Relaxed structures from a DFT study of the CsCl-type RhAl(110) / 3.2 O atoms per nm² / CsCl-type RhAl(110) junction

They can include metastable forms and reference structures, such as a clean host or a free molecule. Learned potentials proposed many of the starting structures, and made any amorphous part.

The stack (49 Al, 2 O and 49 Rh atoms), relaxed in r2SCAN under constraints:
100
Lattice="7.296 0 0 2.432 8.5984 0 0 0 33" pbc="T T F"
Rh 3.648 0 6.5
Al 6.08 0.86 6.5
Rh 1.216 1.72 6.5
Al 3.648 2.58 6.5
Rh 6.08 3.439 6.5
Al 1.216 4.299 6.5
Rh 3.648 5.159 6.5
Al 6.08 6.019 6.5
Rh 8.512 6.879 6.5
Al 3.648 7.739 6.5
Rh 0 0 8.606
Al 2.432 0.86 8.606
Rh 4.864 1.72 8.606
Al 7.296 2.58 8.606
Rh 2.432 3.439 8.606
Al 4.864 4.299 8.606
Rh 7.296 5.159 8.606
Al 2.432 6.019 8.606
Rh 4.864 6.879 8.606
Al 7.296 7.739 8.606
Al 6.08 0.867 10.709
Rh 1.217 1.725 10.712
Al 3.649 2.586 10.72
Rh 6.078 3.436 10.717
Al 1.241 4.288 10.694
Rh 3.65 5.145 10.703
Al 6.074 6.018 10.686
Rh 8.529 6.903 10.68
Al 3.638 7.748 10.704
Rh 6.071 8.591 10.68
Rh 7.352 5.183 12.699
Rh 4.825 6.87 12.743
Rh 7.287 0.045 12.824
Al 2.439 0.858 12.817
Rh 4.863 1.717 12.787
Rh 2.453 3.434 12.826
Al 2.419 6.047 12.814
Al 7.286 7.724 12.814
Al 7.288 2.612 12.879
Al 4.939 4.303 12.977
Rh 6.097 8.54 14.843
Rh 1.274 1.733 14.912
Al 8.315 4.355 14.917
Rh 3.491 5.172 14.905
Rh 6.063 5.755 14.9
Rh 8.508 6.983 14.932
Al 3.705 7.715 14.914
Al 6.061 1.045 14.996
Al 3.788 2.558 14.998
O 5.491 2.629 15.929
Al 4.965 4.248 16.796
Al 7.173 2.633 16.909
Rh 0.104 0.034 16.991
Al 2.584 0.912 16.977
Rh 2.362 3.493 16.965
Al 2.447 6.073 17.013
Al 7.325 7.916 16.982
Rh 7.322 5.281 17.121
Rh 4.927 6.894 17.057
O 4.405 1.063 17.832
Al 3.728 2.561 18.93
Al 6.046 0.942 18.968
Rh 1.233 1.735 19.076
Rh 6.127 3.494 19.13
Al 1.245 4.313 19.1
Rh 3.67 5.129 19.072
Al 6.083 6.005 19.145
Rh 8.528 6.944 19.143
Al 3.621 7.731 19.1
Rh 5.974 8.463 19.316
Rh 7.3 0.033 21.206
Al 2.411 0.892 21.235
Rh 4.868 1.732 21.178
Al 7.305 2.597 21.195
Rh 2.452 3.445 21.187
Al 4.878 4.295 21.208
Rh 7.335 5.189 21.244
Al 2.454 6.025 21.201
Rh 4.845 6.851 21.253
Al 7.323 7.749 21.256
Rh 3.661 0.015 23.312
Al 6.093 0.875 23.312
Rh 1.229 1.735 23.312
Al 3.661 2.595 23.312
Rh 6.093 3.455 23.312
Al 1.229 4.314 23.312
Rh 3.661 5.174 23.312
Al 6.093 6.034 23.312
Rh 8.525 6.894 23.312
Al 3.661 7.754 23.312
Rh 0.013 0.015 25.418
Al 2.445 0.875 25.418
Rh 4.877 1.735 25.418
Al 7.309 2.595 25.418
Rh 2.445 3.455 25.418
Al 4.877 4.314 25.418
Rh 7.309 5.174 25.418
Al 2.445 6.034 25.418
Rh 4.877 6.894 25.418
Al 7.309 7.754 25.418

The stack (49 Al, 2 O and 49 Rh atoms), relaxed in r2SCAN under constraints:
100
Lattice="7.296 0 0 2.432 8.5984 0 0 0 33" pbc="T T F"
Rh 3.648 0 6.5
Al 6.08 0.86 6.5
Rh 1.216 1.72 6.5
Al 3.648 2.58 6.5
Rh 6.08 3.439 6.5
Al 1.216 4.299 6.5
Rh 3.648 5.159 6.5
Al 6.08 6.019 6.5
Rh 8.512 6.879 6.5
Al 3.648 7.739 6.5
Rh 0 0 8.606
Al 2.432 0.86 8.606
Rh 4.864 1.72 8.606
Al 7.296 2.58 8.606
Rh 2.432 3.439 8.606
Al 4.864 4.299 8.606
Rh 7.296 5.159 8.606
Al 2.432 6.019 8.606
Rh 4.864 6.879 8.606
Al 7.296 7.739 8.606
Rh 6.079 8.58 10.648
Al 6.092 0.868 10.718
Rh 1.196 1.702 10.68
Al 3.649 2.576 10.666
Rh 6.077 3.445 10.737
Al 8.506 4.303 10.699
Rh 3.653 5.163 10.728
Al 6.082 6.019 10.695
Rh 8.54 6.901 10.684
Al 3.646 7.735 10.711
Rh 4.817 1.715 12.731
Rh 2.412 3.357 12.699
Rh 7.297 5.227 12.747
Rh 0.018 0.011 12.823
Al 2.447 0.829 12.768
Rh 4.874 6.888 12.793
Al 7.303 7.768 12.792
Al 2.459 5.946 12.939
Al 4.847 4.314 12.976
Al 7.215 2.71 13.058
Rh 3.681 0.009 14.911
Al 6.014 0.911 14.909
Rh 1.444 1.589 14.909
O 6.862 2.54 14.907
Al 3.686 2.787 14.91
O 4.851 4.305 14.912
Rh 1.578 4.429 14.91
Al 6.06 5.809 14.91
Rh 8.446 6.968 14.91
Al 3.669 7.641 14.91
Al 7.217 2.713 16.75
Al 4.848 4.313 16.84
Al 2.46 5.944 16.871
Rh 0.019 0.011 17.004
Al 2.449 0.828 17.049
Rh 4.874 6.889 17.033
Al 7.302 7.767 17.025
Rh 4.82 1.712 17.092
Rh 2.412 3.355 17.124
Rh 7.299 5.228 17.076
Al 6.094 0.864 19.099
Rh 1.199 1.699 19.146
Al 3.651 2.572 19.148
Rh 6.08 3.444 19.079
Al 8.508 4.301 19.112
Rh 3.653 5.16 19.089
Al 6.082 6.02 19.119
Rh 8.541 6.9 19.143
Al 3.648 7.734 19.107
Rh 6.081 8.578 19.186
Rh 0.001 0 21.237
Al 2.422 0.86 21.229
Rh 4.872 1.726 21.223
Al 7.289 2.581 21.21
Rh 2.433 3.444 21.22
Al 4.87 4.296 21.201
Rh 7.3 5.152 21.215
Al 2.443 6.015 21.214
Rh 4.862 6.864 21.228
Al 7.308 7.731 21.233
Al 6.083 0.857 23.318
Rh 1.219 1.717 23.318
Al 3.651 2.577 23.318
Rh 6.083 3.437 23.318
Al 1.219 4.297 23.318
Rh 3.651 5.156 23.318
Al 6.083 6.016 23.318
Rh 8.515 6.876 23.318
Al 3.651 7.736 23.318
Rh 6.083 8.596 23.318
Al 2.435 0.857 25.424
Rh 4.867 1.717 25.424
Al 7.299 2.577 25.424
Rh 2.435 3.437 25.424
Al 4.867 4.297 25.424
Rh 7.299 5.156 25.424
Al 2.435 6.016 25.424
Rh 4.867 6.876 25.424
Al 7.299 7.736 25.424
Rh 2.435 8.596 25.424

The stack (49 Al, 2 O and 49 Rh atoms), relaxed in r2SCAN under constraints:
100
Lattice="7.296 0 0 2.432 8.5984 0 0 0 33" pbc="T T F"
Rh 3.648 0 6.5
Al 6.08 0.86 6.5
Rh 1.216 1.72 6.5
Al 3.648 2.58 6.5
Rh 6.08 3.439 6.5
Al 1.216 4.299 6.5
Rh 3.648 5.159 6.5
Al 6.08 6.019 6.5
Rh 8.512 6.879 6.5
Al 3.648 7.739 6.5
Rh 0 0 8.606
Al 2.432 0.86 8.606
Rh 4.864 1.72 8.606
Al 7.296 2.58 8.606
Rh 2.432 3.439 8.606
Al 4.864 4.299 8.606
Rh 7.296 5.159 8.606
Al 2.432 6.019 8.606
Rh 4.864 6.879 8.606
Al 7.296 7.739 8.606
Al 6.087 0.86 10.702
Rh 1.222 1.721 10.706
Al 3.648 2.578 10.694
Rh 6.073 3.435 10.706
Al 8.498 4.312 10.716
Rh 3.641 5.155 10.703
Al 6.082 6.019 10.708
Rh 8.523 6.9 10.698
Al 3.66 7.737 10.726
Rh 6.08 8.59 10.684
Rh 7.301 5.218 12.75
Rh 7.305 0.039 12.817
Al 2.476 0.836 12.819
Rh 4.876 1.739 12.774
Al 7.302 2.594 12.825
Rh 2.43 3.429 12.794
Al 4.868 4.317 12.848
Al 2.423 6.058 12.803
Rh 4.868 6.889 12.795
Al 7.286 7.759 12.85
Rh 3.537 5.176 14.845
Rh 3.751 0.04 14.936
Al 6.141 1.047 14.942
Rh 1.316 1.668 14.895
Al 3.732 2.588 14.93
Al 1.32 4.173 14.941
O 7.018 4.901 14.948
Rh 8.579 7.022 14.935
Al 3.731 7.711 14.94
O 5.85 2.784 15.845
Al 5.542 4.592 15.881
Al 2.465 0.803 17.031
Al 7.357 2.588 17.037
Rh 2.478 3.395 17.043
Al 2.57 5.996 17.026
Rh 4.936 6.829 17.039
Al 7.325 7.744 17.029
Rh 0.049 0.01 17.058
Rh 4.818 1.605 17.244
Rh 7.493 5.263 17.187
Al 6.121 5.963 19.139
Al 3.716 7.693 19.132
Al 6.148 0.827 19.189
Rh 1.274 1.689 19.163
Al 3.689 2.586 19.175
Rh 6.138 3.392 19.179
Al 1.277 4.272 19.166
Rh 3.702 5.125 19.165
Rh 8.594 6.89 19.202
Rh 6.113 8.547 19.198
Al 2.486 0.831 21.273
Rh 4.914 1.692 21.279
Al 7.342 2.563 21.256
Rh 2.483 3.408 21.273
Al 4.924 4.276 21.262
Rh 7.362 5.142 21.272
Al 2.507 5.988 21.253
Rh 4.926 6.849 21.271
Al 7.355 7.711 21.275
Rh 2.499 8.58 21.276
Al 6.139 0.835 23.368
Rh 1.275 1.695 23.368
Al 3.707 2.555 23.368
Rh 6.139 3.415 23.368
Al 1.275 4.274 23.368
Rh 3.707 5.134 23.368
Al 6.139 5.994 23.368
Rh 8.571 6.854 23.368
Al 3.707 7.714 23.368
Rh 6.139 8.574 23.368
Al 2.491 0.835 25.474
Rh 4.923 1.695 25.474
Al 7.355 2.555 25.474
Rh 2.491 3.415 25.474
Al 4.923 4.274 25.474
Rh 7.355 5.134 25.474
Al 2.491 5.994 25.474
Rh 4.923 6.854 25.474
Al 7.355 7.714 25.474
Rh 2.491 8.574 25.474

The stack (50 Al, 2 O and 50 Rh atoms), relaxed in r2SCAN under constraints:
102
Lattice="7.296 0 0 2.432 8.5984 0 0 0 33" pbc="T T F"
Rh 3.648 0 6.5
Al 6.08 0.86 6.5
Rh 1.216 1.72 6.5
Al 3.648 2.58 6.5
Rh 6.08 3.439 6.5
Al 1.216 4.299 6.5
Rh 3.648 5.159 6.5
Al 6.08 6.019 6.5
Rh 8.512 6.879 6.5
Al 3.648 7.739 6.5
Rh 0 0 8.606
Al 2.432 0.86 8.606
Rh 4.864 1.72 8.606
Al 7.296 2.58 8.606
Rh 2.432 3.439 8.606
Al 4.864 4.299 8.606
Rh 7.296 5.159 8.606
Al 2.432 6.019 8.606
Rh 4.864 6.879 8.606
Al 7.296 7.739 8.606
Al 6.082 0.861 10.695
Rh 1.22 1.715 10.711
Al 3.651 2.588 10.692
Rh 6.088 3.443 10.708
Al 1.222 4.303 10.702
Rh 3.656 5.167 10.709
Al 6.084 6.016 10.698
Rh 8.51 6.882 10.711
Al 3.652 7.733 10.696
Rh 6.082 8.596 10.717
Al 2.469 0.857 12.806
Rh 4.882 1.737 12.796
Al 7.299 2.607 12.807
Rh 2.468 3.475 12.777
Al 4.86 4.308 12.838
Rh 7.294 5.17 12.813
Al 2.409 5.996 12.826
Rh 4.86 6.863 12.828
Al 7.296 7.714 12.828
Rh 2.442 8.589 12.815
Rh 1.341 1.864 14.738
Al 5.978 0.718 14.794
Al 3.557 7.562 14.822
Rh 6.012 3.515 14.913
Rh 6.155 8.536 14.922
Al 3.675 2.539 14.985
Al 8.483 4.287 14.976
Rh 3.6 5.114 15.007
Al 6.035 5.987 15.001
Rh 8.486 6.803 15.018
O 1.565 0.067 16.088
O 6.84 1.509 16.075
Rh 2.359 3.364 17.146
Rh 4.689 1.631 17.242
Al 4.81 4.181 17.162
Rh 7.245 5.054 17.156
Al 2.362 5.88 17.188
Rh 4.833 6.653 17.25
Al 7.17 7.628 17.178
Al 7.29 2.605 17.342
Al 2.435 0.849 17.369
Rh 9.505 8.302 17.425
Rh 1.108 1.578 19.348
Al 3.549 2.454 19.335
Rh 5.985 3.305 19.335
Al 8.436 4.172 19.337
Rh 3.552 4.998 19.35
Al 5.985 5.859 19.325
Al 5.944 0.712 19.357
Rh 8.377 6.693 19.386
Al 3.546 7.56 19.356
Rh 5.963 8.431 19.367
Rh 4.763 1.571 21.446
Al 2.331 0.708 21.469
Al 7.193 2.435 21.467
Rh 2.335 3.286 21.452
Al 4.761 4.152 21.466
Rh 7.189 5 21.454
Al 2.327 5.865 21.461
Rh 4.757 6.724 21.456
Al 7.194 7.58 21.471
Rh 9.625 8.452 21.453
Al 5.981 0.709 23.557
Rh 1.117 1.569 23.557
Al 3.549 2.429 23.557
Rh 5.981 3.289 23.557
Al 8.413 4.149 23.557
Rh 3.549 5.009 23.557
Al 5.981 5.869 23.557
Rh 8.413 6.728 23.557
Al 3.549 7.588 23.557
Rh 5.981 8.448 23.557
Al 2.333 0.709 25.663
Rh 4.765 1.569 25.663
Al 7.197 2.429 25.663
Rh 2.333 3.289 25.663
Al 4.765 4.149 25.663
Rh 7.197 5.009 25.663
Al 2.333 5.869 25.663
Rh 4.765 6.728 25.663
Al 7.197 7.588 25.663
Rh 9.629 8.448 25.663

The stack (48 Al, 2 O and 48 Rh atoms), relaxed in r2SCAN under constraints:
98
Lattice="7.296 0 0 2.432 8.5984 0 0 0 33" pbc="T T F"
Rh 3.648 0 6.5
Al 6.08 0.86 6.5
Rh 1.216 1.72 6.5
Al 3.648 2.58 6.5
Rh 6.08 3.439 6.5
Al 1.216 4.299 6.5
Rh 3.648 5.159 6.5
Al 6.08 6.019 6.5
Rh 8.512 6.879 6.5
Al 3.648 7.739 6.5
Rh 0 0 8.606
Al 2.432 0.86 8.606
Rh 4.864 1.72 8.606
Al 7.296 2.58 8.606
Rh 2.432 3.439 8.606
Al 4.864 4.299 8.606
Rh 7.296 5.159 8.606
Al 2.432 6.019 8.606
Rh 4.864 6.879 8.606
Al 7.296 7.739 8.606
Al 6.074 0.852 10.732
Rh 1.216 1.707 10.708
Al 3.645 2.559 10.712
Rh 6.101 3.455 10.655
Al 1.217 4.297 10.744
Rh 3.626 5.12 10.655
Al 6.099 6.007 10.676
Rh 8.502 6.896 10.697
Al 3.619 7.752 10.708
Rh 6.071 8.585 10.719
Rh 4.76 6.72 12.615
Rh 4.926 1.745 12.735
Al 7.305 2.588 12.813
Rh 2.434 3.404 12.798
Al 4.846 4.252 12.807
Rh 7.296 5.199 12.761
Al 2.403 5.981 12.799
Rh 9.714 8.591 12.828
Al 2.487 0.9 12.961
Al 7.156 7.765 13.08
O 5.541 8.082 14.002
Rh 6.099 3.575 14.849
Rh 1.085 1.743 14.921
Al 1.247 4.332 14.868
Rh 3.71 5.101 14.872
Rh 8.677 6.91 14.875
Al 3.894 7.685 14.871
Al 5.853 1.045 15.011
O 4.395 0.74 16.027
Al 2.744 0.949 16.712
Al 7.322 7.78 16.834
Rh 0.137 0.004 16.926
Al 7.254 2.612 16.939
Al 4.871 4.249 16.895
Rh 7.29 5.213 16.937
Al 2.483 6.016 16.926
Rh 2.417 3.454 16.972
Rh 4.901 6.848 17.034
Al 6.101 0.862 18.926
Al 3.703 2.533 18.941
Rh 1.262 1.706 19.004
Rh 6.107 3.429 19.043
Al 1.228 4.306 18.973
Al 6.118 6.01 19.03
Rh 8.547 6.898 19.013
Al 3.696 7.723 19.002
Rh 3.666 5.107 19.066
Rh 6.107 8.584 19.066
Al 2.459 0.844 21.113
Rh 4.9 1.705 21.108
Al 7.34 2.557 21.101
Rh 2.455 3.412 21.121
Al 4.891 4.275 21.132
Rh 7.338 5.155 21.127
Al 2.457 6.004 21.112
Rh 4.88 6.841 21.143
Al 7.325 7.727 21.117
Rh 2.464 8.586 21.111
Al 6.109 0.84 23.214
Rh 1.245 1.7 23.214
Al 3.677 2.56 23.214
Rh 6.109 3.419 23.214
Al 1.245 4.279 23.214
Rh 3.677 5.139 23.214
Al 6.109 5.999 23.214
Rh 8.541 6.859 23.214
Al 3.677 7.719 23.214
Rh 6.109 8.578 23.214
Al 2.461 0.84 25.32
Rh 4.893 1.7 25.32
Al 7.325 2.56 25.32
Rh 2.461 3.419 25.32
Al 4.893 4.279 25.32
Rh 7.325 5.139 25.32
Al 2.461 5.999 25.32
Rh 4.893 6.859 25.32
Al 7.325 7.719 25.32
Rh 2.461 8.578 25.32

One of the parted halves (25 Al, 2 O and 24 Rh atoms), relaxed in r2SCAN with the first 20 atoms held:
51
Lattice="7.296 0 0 2.432 8.5984 0 0 0 33" pbc="T T F"
Rh 3.648 0 6.5
Al 6.08 0.86 6.5
Rh 1.216 1.72 6.5
Al 3.648 2.58 6.5
Rh 6.08 3.439 6.5
Al 1.216 4.299 6.5
Rh 3.648 5.159 6.5
Al 6.08 6.019 6.5
Rh 8.512 6.879 6.5
Al 3.648 7.739 6.5
Rh 0 0 8.606
Al 2.432 0.86 8.606
Rh 4.864 1.72 8.606
Al 7.296 2.58 8.606
Rh 2.432 3.439 8.606
Al 4.864 4.299 8.606
Rh 7.296 5.159 8.606
Al 2.432 6.019 8.606
Rh 4.864 6.879 8.606
Al 7.296 7.739 8.606
Al 6.08 0.853 10.701
Rh 1.23 1.742 10.679
Al 3.648 2.58 10.718
Rh 6.067 3.419 10.679
Al 8.512 4.307 10.701
Rh 3.642 5.164 10.718
Al 6.074 6.022 10.711
Rh 8.512 6.88 10.696
Al 3.655 7.737 10.711
Rh 6.087 8.596 10.718
Rh 7.292 5.163 12.739
Rh 2.438 8.597 12.739
Al 2.421 0.877 12.801
Rh 4.873 1.698 12.796
Al 7.297 2.581 12.798
Rh 2.424 3.465 12.796
Al 4.876 4.286 12.801
Rh 4.865 6.881 12.814
Al 2.39 6.061 12.911
Al 7.339 7.699 12.911
Rh 3.59 0.017 14.797
Rh 1.246 1.802 14.781
Rh 6.052 3.362 14.781
Rh 3.708 5.147 14.797
Al 6.009 0.803 14.999
Al 3.649 2.582 14.959
Al 1.289 4.361 14.999
Al 6.147 6.092 15.009
Al 3.583 7.67 15.009
O 0.104 0.185 15.904
O 7.194 4.978 15.904

One of the parted halves (24 Al, 2 O and 24 Rh atoms), relaxed in r2SCAN with the first 20 atoms held:
50
Lattice="7.296 0 0 2.432 8.5984 0 0 0 33" pbc="T T F"
Rh 3.648 0 6.5
Al 6.08 0.86 6.5
Rh 1.216 1.72 6.5
Al 3.648 2.58 6.5
Rh 6.08 3.439 6.5
Al 1.216 4.299 6.5
Rh 3.648 5.159 6.5
Al 6.08 6.019 6.5
Rh 8.512 6.879 6.5
Al 3.648 7.739 6.5
Rh 0 0 8.606
Al 2.432 0.86 8.606
Rh 4.864 1.72 8.606
Al 7.296 2.58 8.606
Rh 2.432 3.439 8.606
Al 4.864 4.299 8.606
Rh 7.296 5.159 8.606
Al 2.432 6.019 8.606
Rh 4.864 6.879 8.606
Al 7.296 7.739 8.606
Rh 3.635 0.007 10.682
Al 6.074 0.846 10.711
Rh 1.222 1.731 10.662
Al 3.659 2.583 10.713
Rh 6.1 3.428 10.672
Al 1.251 4.33 10.742
Rh 3.659 5.149 10.677
Al 6.074 6.026 10.719
Rh 8.491 6.88 10.685
Al 3.609 7.711 10.731
Rh 7.265 0.007 12.756
Al 2.417 0.87 12.777
Rh 4.876 1.697 12.802
Al 7.298 2.561 12.802
Rh 2.453 3.426 12.767
Al 4.886 4.31 12.757
Rh 7.325 5.198 12.776
Rh 4.826 6.883 12.758
Al 7.31 7.713 12.859
Rh 3.618 5.1 14.697
Rh 1.249 1.76 14.771
Rh 6.174 3.579 14.779
Al 1.265 4.288 14.821
Rh 5.937 8.506 14.766
Al 5.997 6.041 14.856
Al 3.517 7.621 14.887
Al 3.665 2.597 15.016
Al 5.995 0.88 15.067
O 0.083 0.121 15.85
O 4.614 1.46 16.024

One of the parted halves (25 Al and 25 Rh atoms), relaxed in r2SCAN with the first 20 atoms held:
50
Lattice="7.296 0 0 2.432 8.5984 0 0 0 33" pbc="T T F"
Al 6.098 0.849 23.302
Rh 1.234 1.709 23.302
Al 3.666 2.569 23.302
Rh 6.098 3.428 23.302
Al 1.234 4.288 23.302
Rh 3.666 5.148 23.302
Al 6.098 6.008 23.302
Rh 8.53 6.868 23.302
Al 3.666 7.728 23.302
Rh 6.098 8.588 23.302
Al 2.45 0.849 25.408
Rh 4.882 1.709 25.408
Al 7.314 2.569 25.408
Rh 2.45 3.428 25.408
Al 4.882 4.288 25.408
Rh 7.314 5.148 25.408
Al 2.45 6.008 25.408
Rh 4.882 6.868 25.408
Al 7.314 7.728 25.408
Rh 2.45 8.588 25.408
Al 2.451 0.85 16.921
Al 7.315 2.57 16.921
Al 4.883 4.289 16.921
Al 2.451 6.009 16.921
Al 7.315 7.729 16.921
Rh 4.883 1.71 17.084
Rh 2.451 3.429 17.084
Rh 7.315 5.149 17.084
Rh 4.883 6.868 17.083
Rh 2.451 8.588 17.084
Al 6.099 0.85 19.071
Rh 1.235 1.709 19.138
Al 3.667 2.569 19.071
Rh 6.099 3.429 19.138
Al 1.235 4.289 19.071
Rh 3.667 5.149 19.138
Al 6.099 6.009 19.071
Rh 8.531 6.869 19.138
Al 3.667 7.728 19.07
Rh 6.099 8.588 19.138
Al 2.451 0.849 21.201
Rh 4.883 1.709 21.209
Al 7.314 2.569 21.201
Rh 2.451 3.429 21.209
Al 4.882 4.288 21.201
Rh 7.315 5.148 21.208
Al 2.451 6.008 21.201
Rh 4.883 6.868 21.208
Al 7.315 7.728 21.201
Rh 2.451 8.588 21.209

One of the parted halves (20 Al and 20 Rh atoms), relaxed in r2SCAN with the first 20 atoms held:
40
Lattice="7.296 0 0 2.432 8.5984 0 0 0 33" pbc="T T F"
Rh 3.648 0 6.5
Al 6.08 0.86 6.5
Rh 1.216 1.72 6.5
Al 3.648 2.58 6.5
Rh 6.08 3.439 6.5
Al 1.216 4.299 6.5
Rh 3.648 5.159 6.5
Al 6.08 6.019 6.5
Rh 8.512 6.879 6.5
Al 3.648 7.739 6.5
Rh 0 0 8.606
Al 2.432 0.86 8.606
Rh 4.864 1.72 8.606
Al 7.296 2.58 8.606
Rh 2.432 3.439 8.606
Al 4.864 4.299 8.606
Rh 7.296 5.159 8.606
Al 2.432 6.019 8.606
Rh 4.864 6.879 8.606
Al 7.296 7.739 8.606
Rh 3.647 0 10.665
Al 6.079 0.86 10.727
Rh 1.215 1.719 10.665
Al 3.648 2.579 10.727
Rh 6.08 3.439 10.665
Al 1.216 4.299 10.727
Rh 3.648 5.159 10.665
Al 6.079 6.019 10.727
Rh 8.511 6.879 10.664
Al 3.647 7.738 10.727
Rh 0 0 12.723
Rh 4.864 1.72 12.723
Rh 2.432 3.439 12.723
Rh 7.294 5.158 12.722
Rh 4.864 6.878 12.722
Al 2.432 0.86 12.863
Al 7.295 2.579 12.863
Al 4.863 4.299 12.863
Al 2.431 6.019 12.863
Al 7.296 7.738 12.863

One of the parted halves (29 Al, 2 O and 29 Rh atoms), relaxed in r2SCAN with the first 20 atoms held:
60
Lattice="7.296 0 0 2.432 8.5984 0 0 0 33" pbc="T T F"
Al 6.098 0.849 23.302
Rh 1.234 1.709 23.302
Al 3.666 2.569 23.302
Rh 6.098 3.428 23.302
Al 1.234 4.288 23.302
Rh 3.666 5.148 23.302
Al 6.098 6.008 23.302
Rh 8.53 6.868 23.302
Al 3.666 7.728 23.302
Rh 6.098 8.588 23.302
Al 2.45 0.849 25.408
Rh 4.882 1.709 25.408
Al 7.314 2.569 25.408
Rh 2.45 3.428 25.408
Al 4.882 4.288 25.408
Rh 7.314 5.148 25.408
Al 2.45 6.008 25.408
Rh 4.882 6.868 25.408
Al 7.314 7.728 25.408
Rh 2.45 8.588 25.408
O 0.109 0.155 13.952
O 7.23 4.994 13.979
Al 6.017 0.806 14.84
Al 6.118 6.094 14.818
Al 3.66 2.604 14.908
Al 1.327 4.416 14.915
Al 3.573 7.642 14.876
Rh 3.615 0.03 15.023
Rh 1.253 1.791 15.023
Rh 6.076 3.37 15.046
Rh 3.723 5.152 15.091
Al 7.347 7.667 16.924
Al 2.432 0.884 17.012
Rh 4.893 1.691 17.031
Al 7.323 2.551 17.017
Rh 2.442 3.451 17.036
Rh 4.878 6.882 17.002
Al 4.888 4.301 17.05
Rh 7.293 5.138 17.075
Rh 2.442 8.597 17.061
Al 6.097 0.831 19.098
Al 3.664 2.579 19.084
Rh 6.1 3.396 19.15
Al 1.255 4.319 19.074
Rh 3.67 5.147 19.125
Al 6.087 6.018 19.08
Rh 8.521 6.87 19.109
Al 3.652 7.696 19.055
Rh 6.094 8.597 19.1
Rh 1.243 1.723 19.153
Al 2.457 0.844 21.203
Rh 4.876 1.701 21.218
Al 7.314 2.567 21.219
Rh 2.448 3.431 21.222
Al 4.867 4.298 21.19
Rh 7.309 5.142 21.208
Al 2.446 6.012 21.191
Rh 4.888 6.877 21.207
Al 7.326 7.717 21.179
Rh 2.457 8.588 21.21

One of the parted halves (24 Al, 2 O and 24 Rh atoms), relaxed in r2SCAN with the first 20 atoms held:
50
Lattice="7.296 0 0 2.432 8.5984 0 0 0 33" pbc="T T F"
Rh 3.648 0 6.5
Al 6.08 0.86 6.5
Rh 1.216 1.72 6.5
Al 3.648 2.58 6.5
Rh 6.08 3.439 6.5
Al 1.216 4.299 6.5
Rh 3.648 5.159 6.5
Al 6.08 6.019 6.5
Rh 8.512 6.879 6.5
Al 3.648 7.739 6.5
Rh 0 0 8.606
Al 2.432 0.86 8.606
Rh 4.864 1.72 8.606
Al 7.296 2.58 8.606
Rh 2.432 3.439 8.606
Al 4.864 4.299 8.606
Rh 7.296 5.159 8.606
Al 2.432 6.019 8.606
Rh 4.864 6.879 8.606
Al 7.296 7.739 8.606
Al 6.092 0.852 10.702
Rh 1.225 1.734 10.67
Al 3.642 2.588 10.726
Rh 6.077 3.43 10.686
Al 8.507 4.312 10.731
Rh 3.645 5.164 10.686
Al 6.086 6.011 10.745
Rh 8.511 6.877 10.709
Al 3.647 7.74 10.702
Rh 6.082 8.591 10.69
Rh 4.893 1.682 12.743
Al 2.438 0.876 12.8
Al 7.316 2.618 12.81
Rh 2.421 3.447 12.77
Al 4.854 4.291 12.806
Rh 7.282 5.198 12.836
Rh 4.826 6.902 12.782
Rh 2.442 8.591 12.759
Al 2.387 6.036 12.893
Al 7.33 7.706 12.877
Rh 1.235 1.76 14.733
Rh 3.717 0.086 14.756
Rh 6.029 3.357 14.771
Rh 3.584 5.042 14.756
Al 3.65 2.548 14.869
Al 5.953 5.911 14.909
Al 6.065 0.791 14.979
Al 3.701 7.682 15.095
O 0.115 0.132 15.91
O 5.141 7.073 15.993

One of the parted halves (25 Al and 25 Rh atoms), relaxed in r2SCAN with the first 20 atoms held:
50
Lattice="7.296 0 0 2.432 8.5984 0 0 0 33" pbc="T T F"
Al 6.098 0.849 23.302
Rh 1.234 1.709 23.302
Al 3.666 2.569 23.302
Rh 6.098 3.428 23.302
Al 1.234 4.288 23.302
Rh 3.666 5.148 23.302
Al 6.098 6.008 23.302
Rh 8.53 6.868 23.302
Al 3.666 7.728 23.302
Rh 6.098 8.588 23.302
Al 2.45 0.849 25.408
Rh 4.882 1.709 25.408
Al 7.314 2.569 25.408
Rh 2.45 3.428 25.408
Al 4.882 4.288 25.408
Rh 7.314 5.148 25.408
Al 2.45 6.008 25.408
Rh 4.882 6.868 25.408
Al 7.314 7.728 25.408
Rh 2.45 8.588 25.408
Al 2.45 0.848 16.921
Al 7.314 2.568 16.921
Al 4.882 4.288 16.921
Al 2.45 6.007 16.921
Al 7.314 7.727 16.921
Rh 4.882 1.708 17.084
Rh 2.45 3.428 17.084
Rh 7.314 5.148 17.084
Rh 4.882 6.867 17.084
Rh 2.45 8.587 17.084
Al 6.098 0.849 19.071
Rh 1.234 1.708 19.138
Al 3.666 2.568 19.071
Rh 6.098 3.428 19.138
Al 1.234 4.288 19.071
Rh 3.666 5.148 19.138
Al 6.098 6.008 19.071
Rh 8.53 6.867 19.138
Al 3.666 7.727 19.071
Rh 6.098 8.587 19.138
Al 2.45 0.849 21.201
Rh 4.882 1.709 21.209
Al 7.314 2.568 21.201
Rh 2.45 3.428 21.209
Al 4.882 4.288 21.201
Rh 7.314 5.148 21.209
Al 2.45 6.008 21.201
Rh 4.882 6.868 21.209
Al 7.314 7.728 21.201
Rh 2.45 8.587 21.209
